Relaxed structures from a DFT study of RhCp(CO)2 adsorbed on Al/Rh-terminated RhAl(110)

They can include metastable forms and reference structures, such as a clean host or a free molecule. Learned potentials proposed many of the starting structures, and made any amorphous part.

A slab (Al56C7H5O2Rh57), relaxed in rev-vdW-DF2 with the first 56 atoms held:
127
Lattice="14.6469 0 0 -4.8823 12.0831 0 0 0 25" pbc="T T F"
Al 3.662 0 6
Al 10.985 0 6
Rh 1.221 0.863 6
Rh 8.544 0.863 6
Al 6.103 1.726 6
Al 13.426 1.726 6
Rh 3.662 2.589 6
Rh 10.985 2.589 6
Al 1.221 3.452 6
Al 8.544 3.452 6
Rh -1.221 4.315 6
Rh 6.103 4.315 6
Al 3.662 5.178 6
Al 10.985 5.178 6
Rh 1.221 6.042 6
Rh 8.544 6.042 6
Al -1.221 6.905 6
Al 6.103 6.905 6
Rh 3.662 7.768 6
Rh 10.985 7.768 6
Al 1.221 8.631 6
Al 8.544 8.631 6
Rh -1.221 9.494 6
Rh 6.103 9.494 6
Al -3.662 10.357 6
Al 3.662 10.357 6
Rh 1.221 11.22 6
Rh 8.544 11.22 6
Al 0 0 8.114
Al 7.323 0 8.114
Rh 4.882 0.863 8.114
Rh 12.206 0.863 8.114
Al 2.441 1.726 8.114
Al 9.765 1.726 8.114
Rh 0 2.589 8.114
Rh 7.323 2.589 8.114
Al 4.882 3.452 8.114
Al 12.206 3.452 8.114
Rh 2.441 4.315 8.114
Rh 9.765 4.315 8.114
Al 0 5.178 8.114
Al 7.323 5.178 8.114
Rh -2.441 6.042 8.114
Rh 4.882 6.042 8.114
Al 2.441 6.905 8.114
Al 9.765 6.905 8.114
Rh 0 7.768 8.114
Rh 7.323 7.768 8.114
Al -2.441 8.631 8.114
Al 4.882 8.631 8.114
Rh 2.441 9.494 8.114
Rh 9.765 9.494 8.114
Al 0 10.357 8.114
Al 7.323 10.357 8.114
Rh -2.441 11.22 8.114
Rh 4.882 11.22 8.114
Rh 1.197 0.889 10.203
Rh 8.551 0.864 10.181
Al 6.111 1.722 10.232
Rh 3.646 2.62 10.204
Rh 10.99 2.587 10.18
Al 1.219 3.455 10.249
Al 8.546 3.451 10.239
Rh -1.196 4.289 10.214
Rh 6.102 4.315 10.18
Al 10.979 5.178 10.228
Rh 1.238 6.009 10.213
Rh 8.541 6.037 10.181
Al -1.223 6.907 10.229
Al 6.103 6.902 10.239
Rh 3.665 7.763 10.179
Rh 10.975 7.773 10.172
Al 1.225 8.635 10.227
Al 8.54 8.627 10.238
Rh -1.222 9.495 10.166
Rh 6.103 9.492 10.18
Al -3.663 10.351 10.231
Al 3.665 10.358 10.24
Rh 1.231 11.215 10.174
Rh 8.541 11.22 10.179
Al -1.214 12.075 10.228
Al 6.104 12.082 10.24
Al 13.422 1.724 10.261
Al 3.664 5.182 10.262
Rh 4.903 0.85 12.224
Rh 12.206 0.856 12.25
Rh 7.33 2.583 12.243
Rh 9.767 4.313 12.245
Rh 4.888 6.039 12.25
Rh 12.175 6.047 12.217
Rh 0.007 7.798 12.215
Rh 7.32 7.76 12.244
Rh 2.446 9.495 12.246
Rh 9.763 9.486 12.243
Rh -2.438 11.199 12.226
Rh 4.887 11.22 12.245
Al 2.501 1.642 12.344
Al 9.761 1.726 12.422
Rh 0.034 2.564 12.432
Al 4.931 3.433 12.397
Al 12.183 3.454 12.383
Rh 2.452 4.271 12.432
Al -0.045 5.244 12.402
Al 7.338 5.171 12.424
Al 2.447 6.928 12.382
Al 9.753 6.903 12.427
Al -2.442 8.625 12.405
Al 4.882 8.639 12.42
Al 7.322 10.34 12.418
Al 0.006 10.361 12.425
Al 9.766 12.031 12.398
Al 2.452 12.075 12.43
C 0.334 2.207 14.375
C 2.685 3.851 14.374
Rh 0.686 4.209 14.622
H -1.922 5.799 15.04
O 0.278 1.339 15.181
O 3.522 3.595 15.174
H 0.373 7.219 15.158
C -1.012 5.51 15.566
C 0.189 6.254 15.629
C -0.809 4.286 16.296
H 13.101 3.496 16.424
C 1.136 5.498 16.412
H 2.156 5.801 16.636
C 0.499 4.31 16.873
H 0.948 3.533 17.485

A slab (Al56C7H5O2Rh57), relaxed in rev-vdW-DF2 with the first 56 atoms held:
127
Lattice="14.6469 0 0 -4.8823 12.0831 0 0 0 25" pbc="T T F"
Al 3.662 0 6
Al 10.985 0 6
Rh 1.221 0.863 6
Rh 8.544 0.863 6
Al 6.103 1.726 6
Al 13.426 1.726 6
Rh 3.662 2.589 6
Rh 10.985 2.589 6
Al 1.221 3.452 6
Al 8.544 3.452 6
Rh -1.221 4.315 6
Rh 6.103 4.315 6
Al 3.662 5.178 6
Al 10.985 5.178 6
Rh 1.221 6.042 6
Rh 8.544 6.042 6
Al -1.221 6.905 6
Al 6.103 6.905 6
Rh 3.662 7.768 6
Rh 10.985 7.768 6
Al 1.221 8.631 6
Al 8.544 8.631 6
Rh -1.221 9.494 6
Rh 6.103 9.494 6
Al -3.662 10.357 6
Al 3.662 10.357 6
Rh 1.221 11.22 6
Rh 8.544 11.22 6
Al 0 0 8.114
Al 7.323 0 8.114
Rh 4.882 0.863 8.114
Rh 12.206 0.863 8.114
Al 2.441 1.726 8.114
Al 9.765 1.726 8.114
Rh 0 2.589 8.114
Rh 7.323 2.589 8.114
Al 4.882 3.452 8.114
Al 12.206 3.452 8.114
Rh 2.441 4.315 8.114
Rh 9.765 4.315 8.114
Al 0 5.178 8.114
Al 7.323 5.178 8.114
Rh -2.441 6.042 8.114
Rh 4.882 6.042 8.114
Al 2.441 6.905 8.114
Al 9.765 6.905 8.114
Rh 0 7.768 8.114
Rh 7.323 7.768 8.114
Al -2.441 8.631 8.114
Al 4.882 8.631 8.114
Rh 2.441 9.494 8.114
Rh 9.765 9.494 8.114
Al 0 10.357 8.114
Al 7.323 10.357 8.114
Rh -2.441 11.22 8.114
Rh 4.882 11.22 8.114
Al 3.656 -0.001 10.227
Rh 8.561 0.83 10.214
Rh 1.218 0.859 10.181
Al 6.1 1.729 10.229
Al 13.427 1.724 10.239
Rh 3.652 2.594 10.172
Rh 10.988 2.585 10.179
Al 1.217 3.449 10.238
Al 8.549 3.456 10.228
Rh -1.221 4.314 10.18
Rh 6.102 4.316 10.166
Al 3.66 5.173 10.231
Al 10.989 5.179 10.24
Rh 1.218 6.042 10.179
Rh 8.554 6.036 10.175
Al -1.219 6.903 10.24
Al 6.11 6.897 10.228
Rh 3.638 7.793 10.204
Rh 10.992 7.769 10.181
Al 8.552 8.627 10.232
Rh -1.216 9.492 10.18
Rh 6.087 9.525 10.204
Al -3.66 10.356 10.239
Al 3.659 10.359 10.249
Rh 1.245 11.193 10.214
Rh 8.544 11.22 10.18
Al 10.988 0.004 10.261
Al 1.217 8.629 10.262
Rh 4.851 0.868 12.215
Rh 12.212 0.862 12.25
Rh -0.003 2.582 12.243
Rh 7.33 2.619 12.217
Rh 2.439 4.307 12.243
Rh 9.77 4.317 12.246
Rh -2.436 6.042 12.245
Rh 4.886 6.02 12.225
Rh 7.344 7.755 12.224
Rh 9.771 9.487 12.243
Rh -2.439 11.218 12.245
Rh 0.001 7.761 12.25
Al 4.943 8.547 12.344
Al 7.276 0.064 12.403
Al 2.43 1.724 12.428
Al 9.772 1.751 12.381
Al 4.88 3.446 12.405
Al 12.207 3.461 12.42
Al -0.001 5.162 12.418
Al 7.33 5.183 12.425
Al 2.443 6.853 12.398
Al 9.775 6.897 12.43
Al -2.444 8.632 12.422
Rh 2.478 9.469 12.433
Al 7.372 10.338 12.396
Al -0.022 10.359 12.384
Rh 4.894 11.178 12.431
Al -4.867 12.076 12.424
C 2.798 9.111 14.375
C 5.135 10.777 14.373
Rh 3.131 11.115 14.622
H 7.28 2.004 15.002
H 5.252 0.233 15.213
O 2.762 8.237 15.175
O 5.974 10.545 15.178
C 7.303 1.06 15.546
C 6.241 0.132 15.658
C 8.433 0.519 16.251
H 9.409 0.991 16.34
C 1.822 11.107 16.458
H 1.238 10.227 16.718
C 3.157 11.371 16.869
H 3.786 10.727 17.477

A slab (Al56C7H5O2Rh57), relaxed in rev-vdW-DF2 with the first 56 atoms held:
127
Lattice="14.6469 0 0 -4.8823 12.0831 0 0 0 25" pbc="T T F"
Al 3.662 0 6
Al 10.985 0 6
Rh 1.221 0.863 6
Rh 8.544 0.863 6
Al 6.103 1.726 6
Al 13.426 1.726 6
Rh 3.662 2.589 6
Rh 10.985 2.589 6
Al 1.221 3.452 6
Al 8.544 3.452 6
Rh -1.221 4.315 6
Rh 6.103 4.315 6
Al 3.662 5.178 6
Al 10.985 5.178 6
Rh 1.221 6.042 6
Rh 8.544 6.042 6
Al -1.221 6.905 6
Al 6.103 6.905 6
Rh 3.662 7.768 6
Rh 10.985 7.768 6
Al 1.221 8.631 6
Al 8.544 8.631 6
Rh -1.221 9.494 6
Rh 6.103 9.494 6
Al -3.662 10.357 6
Al 3.662 10.357 6
Rh 1.221 11.22 6
Rh 8.544 11.22 6
Al 0 0 8.114
Al 7.323 0 8.114
Rh 4.882 0.863 8.114
Rh 12.206 0.863 8.114
Al 2.441 1.726 8.114
Al 9.765 1.726 8.114
Rh 0 2.589 8.114
Rh 7.323 2.589 8.114
Al 4.882 3.452 8.114
Al 12.206 3.452 8.114
Rh 2.441 4.315 8.114
Rh 9.765 4.315 8.114
Al 0 5.178 8.114
Al 7.323 5.178 8.114
Rh -2.441 6.042 8.114
Rh 4.882 6.042 8.114
Al 2.441 6.905 8.114
Al 9.765 6.905 8.114
Rh 0 7.768 8.114
Rh 7.323 7.768 8.114
Al -2.441 8.631 8.114
Al 4.882 8.631 8.114
Rh 2.441 9.494 8.114
Rh 9.765 9.494 8.114
Al 0 10.357 8.114
Al 7.323 10.357 8.114
Rh -2.441 11.22 8.114
Rh 4.882 11.22 8.114
Al 3.658 0.004 10.235
Al 10.998 0.014 10.245
Rh 8.567 0.836 10.192
Rh 1.217 0.862 10.18
Al 6.101 1.727 10.229
Al 13.43 1.729 10.239
Rh 3.654 2.597 10.177
Rh 10.995 2.588 10.177
Al 8.549 3.447 10.226
Al 1.221 3.453 10.241
Rh -1.217 4.32 10.181
Rh 6.084 4.339 10.18
Al 10.989 5.181 10.23
Rh 1.222 6.043 10.183
Rh 8.532 6.065 10.187
Al -1.223 6.906 10.239
Rh 3.649 7.774 10.192
Rh 10.983 7.772 10.182
Al 1.205 8.626 10.245
Rh -1.225 9.493 10.183
Rh 6.106 9.502 10.202
Al -3.666 10.356 10.238
Rh 1.232 11.194 10.194
Rh 8.544 11.216 10.182
Al 3.658 5.176 10.262
Al 6.108 6.896 10.273
Al 8.544 8.626 10.267
Al 3.656 10.366 10.266
Rh 4.867 0.875 12.232
Rh 12.22 0.872 12.246
Rh 0 2.594 12.244
Rh 7.313 2.599 12.221
Rh 9.781 4.327 12.227
Rh -2.44 6.043 12.242
Rh -0.007 7.762 12.245
Al 4.896 8.597 12.207
Rh -2.451 11.223 12.242
Rh 2.433 4.31 12.26
Al 7.37 5.131 12.332
Rh 9.767 9.497 12.257
Al 0.005 0.012 12.419
Al 7.28 0.056 12.392
Al 2.435 1.722 12.421
Al 9.751 1.788 12.408
Al 4.883 3.442 12.404
Al 12.211 3.463 12.424
Al -0.01 5.173 12.418
Rh 4.886 6.04 12.373
Al 2.442 6.883 12.384
Al 9.785 6.9 12.397
Rh 7.313 7.759 12.405
Al -2.443 8.633 12.418
Rh 2.342 9.523 12.396
Al -0.049 10.39 12.414
Al 7.343 10.358 12.382
Rh 4.892 11.329 12.398
C 6.62 6.466 14.322
Rh 4.34 9.405 14.324
C 2.33 9.411 14.419
C 5.01 11.309 14.417
H 7.282 5.602 14.497
C 5.19 6.328 14.613
C 7.061 7.787 14.709
H 4.808 5.367 14.962
H 8.09 7.986 15.009
C 4.816 7.532 15.395
O 1.643 9.437 15.378
O 5.222 11.963 15.376
C 5.946 8.41 15.453
H 4.033 7.475 16.154
H 6.149 9.117 16.26

A slab (Al56C7H5O2Rh57), relaxed in rev-vdW-DF2 with the first 56 atoms held:
127
Lattice="14.6469 0 0 -4.8823 12.0831 0 0 0 25" pbc="T T F"
Al 3.662 0 6
Al 10.985 0 6
Rh 1.221 0.863 6
Rh 8.544 0.863 6
Al 6.103 1.726 6
Al 13.426 1.726 6
Rh 3.662 2.589 6
Rh 10.985 2.589 6
Al 1.221 3.452 6
Al 8.544 3.452 6
Rh -1.221 4.315 6
Rh 6.103 4.315 6
Al 3.662 5.178 6
Al 10.985 5.178 6
Rh 1.221 6.042 6
Rh 8.544 6.042 6
Al -1.221 6.905 6
Al 6.103 6.905 6
Rh 3.662 7.768 6
Rh 10.985 7.768 6
Al 1.221 8.631 6
Al 8.544 8.631 6
Rh -1.221 9.494 6
Rh 6.103 9.494 6
Al -3.662 10.357 6
Al 3.662 10.357 6
Rh 1.221 11.22 6
Rh 8.544 11.22 6
Al 0 0 8.114
Al 7.323 0 8.114
Rh 4.882 0.863 8.114
Rh 12.206 0.863 8.114
Al 2.441 1.726 8.114
Al 9.765 1.726 8.114
Rh 0 2.589 8.114
Rh 7.323 2.589 8.114
Al 4.882 3.452 8.114
Al 12.206 3.452 8.114
Rh 2.441 4.315 8.114
Rh 9.765 4.315 8.114
Al 0 5.178 8.114
Al 7.323 5.178 8.114
Rh -2.441 6.042 8.114
Rh 4.882 6.042 8.114
Al 2.441 6.905 8.114
Al 9.765 6.905 8.114
Rh 0 7.768 8.114
Rh 7.323 7.768 8.114
Al -2.441 8.631 8.114
Al 4.882 8.631 8.114
Rh 2.441 9.494 8.114
Rh 9.765 9.494 8.114
Al 0 10.357 8.114
Al 7.323 10.357 8.114
Rh -2.441 11.22 8.114
Rh 4.882 11.22 8.114
Al 3.666 0.003 10.24
Rh 1.229 0.866 10.181
Rh 8.533 0.886 10.225
Al 13.435 1.726 10.226
Rh 3.666 2.587 10.18
Rh 10.955 2.616 10.225
Al 1.222 3.452 10.24
Rh -1.225 4.314 10.183
Rh 6.12 4.291 10.21
Al 3.654 5.178 10.224
Rh 1.216 6.037 10.181
Rh 8.557 6.01 10.212
Al -1.219 6.904 10.238
Al 6.099 6.907 10.228
Rh 3.65 7.772 10.168
Rh 10.989 7.767 10.179
Al 1.216 8.627 10.236
Al 8.55 8.636 10.226
Rh -1.22 9.495 10.18
Rh 6.106 9.489 10.159
Al 3.657 10.349 10.219
Al -3.655 10.362 10.239
Rh 1.215 11.221 10.176
Rh 8.557 11.215 10.173
Al 6.11 12.073 10.228
Al 6.105 1.726 10.251
Al 8.541 3.453 10.25
Al 10.988 5.184 10.255
Rh 12.243 0.848 12.219
Rh 4.896 0.871 12.25
Rh 0.007 2.585 12.243
Rh 2.445 4.317 12.244
Rh -2.43 6.046 12.243
Rh 4.843 6.048 12.213
Rh -0.003 7.764 12.243
Rh 7.327 7.803 12.218
Rh 2.437 9.484 12.238
Rh 9.774 9.506 12.246
Rh -2.428 11.227 12.245
Rh 4.886 11.156 12.209
Al 0.024 -0.001 12.433
Al 2.442 1.734 12.422
Rh 7.409 2.616 12.393
Al 12.241 3.424 12.391
Al 4.869 3.459 12.385
Al 0.014 5.172 12.422
Al 7.256 5.264 12.416
Al 2.425 6.906 12.432
Al 9.763 6.961 12.377
Al -2.436 8.645 12.419
Al 4.875 8.606 12.402
Al 0.004 10.345 12.417
Al 7.335 10.361 12.413
Al 2.432 12.038 12.368
Al 9.869 1.579 12.468
Rh 9.801 4.365 12.454
C 8.372 2.337 14.108
C 10.104 4.415 14.386
O 9.182 1.507 14.524
Rh 7.974 4.17 14.637
H 6.514 6.859 15.088
O 10.883 4.542 15.262
H 5.067 4.595 15.361
C 6.823 5.961 15.618
C 6.066 4.766 15.757
C 8.08 5.749 16.258
H 8.897 6.466 16.304
C 6.839 3.831 16.541
H 6.52 2.833 16.831
C 8.074 4.448 16.873
H 8.887 4.008 17.444
